Relaxed structures from a DFT study of the aqueous oxidation of the Si-Si bond of Si(SiH3)F2-SiH3 (a cluster model of silicon) by ClO⁻; 3 further explicit waters, multistep oxidation

They can include metastable forms and fragments. Learned potentials proposed many of the starting structures.

The reactants' complex (1 Cl, 2 F, 12 H, 4 O and 3 Si atoms, charge -1, singlet), relaxed in B3LYP-D4 in a continuum of water:
22
pbc="F F F"
F 2.195 -0.575 2.315
Si 1.704 -0.479 0.742
F 3.096 -0.989 0.023
Si 1.476 1.805 0.276
Si 0.126 -2.185 0.465
O -1.552 0.249 -2.117
Cl -1.705 1.576 -3.176
O 0.986 -0.303 -1.877
O -0.661 0.436 2.072
O -2.563 0.95 0.187
H 1.647 2.6 1.522
H 0.155 2.124 -0.312
H 2.536 2.229 -0.678
H -0.176 -2.813 1.781
H -1.143 -1.709 -0.13
H 0.694 -3.241 -0.418
H 0.002 -0.1 -2.006
H 1.159 -1.098 -2.401
H -1.021 -0.171 2.734
H -2.185 0.68 -0.714
H -3.371 0.427 0.289
H -1.399 0.587 1.426

The products' complex (1 Cl, 2 F, 12 H, 4 O and 3 Si atoms, charge -1, singlet), relaxed in B3LYP-D4 in a continuum of water:
22
pbc="F F F"
F -3.28 0.065 0.255
Si -1.721 -0.279 -0.053
F -0.987 0.616 1.071
Si -1.447 -2.58 0.22
Si -0.678 0.39 -2.969
O -1.455 0.361 -1.508
Cl 1.436 -1.065 -0.575
O 1.694 2.041 2.607
O 1.821 2.003 -0.141
O 1.733 -0.791 2.591
H -0.511 -2.881 1.325
H -2.782 -3.141 0.571
H -1.008 -3.194 -1.053
H 0.542 1.219 -2.882
H -1.625 1.012 -3.926
H -0.362 -0.983 -3.417
H 1.696 2.106 1.62
H 0.82 2.363 2.876
H 1.078 2.446 -0.581
H 1.688 1.043 -0.335
H 1.638 -0.937 1.624
H 1.71 0.187 2.679

An intermediate (1 Cl, 2 F, 12 H, 4 O and 3 Si atoms, charge -1, singlet), relaxed in B3LYP-D4 in a continuum of water:
22
pbc="F F F"
F -1.111 0.866 0.754
Si 0.377 1.161 -0.201
F 1.867 1.441 -1.107
Si -0.581 -0.126 -1.929
Si 0.077 3.496 -0.081
O 1.253 -3.622 -0.171
Cl 2.193 -2.57 -1.129
O 0.468 -2.118 1.771
O 1.25 0.393 1.043
O -2.216 -1.468 1.541
H -1.039 -1.461 -1.448
H 0.298 -0.355 -3.11
H -1.803 0.566 -2.442
H -1.104 3.948 0.709
H -0.077 4.075 -1.448
H 1.276 4.157 0.515
H 0.784 -1.203 1.563
H -0.514 -2.035 1.73
H 0.929 -3.029 0.599
H 2.201 0.363 0.856
H -1.905 -0.593 1.219
H -2.623 -1.886 0.767

An intermediate (1 Cl, 2 F, 12 H, 4 O and 3 Si atoms, charge -1, singlet), relaxed in B3LYP-D4 in a continuum of water:
22
pbc="F F F"
F 1.859 -0.21 -0.217
Si 0.304 -0.955 0.187
F 0.222 0.049 1.505
Si 1.338 -3.023 0.633
Si -0.417 -0.347 -1.994
O -1.423 -1.461 0.414
Cl -1.89 -2.189 1.926
O 1.738 2.532 -0.265
O -2.873 1.049 0.324
O -0.906 3.052 0.41
H 2.384 -3.29 -0.394
H 0.399 -4.176 0.619
H 2.024 -3.014 1.957
H 0.477 -1.049 -2.96
H -0.229 1.114 -2.209
H -1.816 -0.686 -2.361
H 1.878 1.562 -0.221
H 2.343 2.902 0.395
H -2.146 1.71 0.365
H -2.432 0.18 0.389
H 0.034 2.849 0.184
H -0.87 3.399 1.314
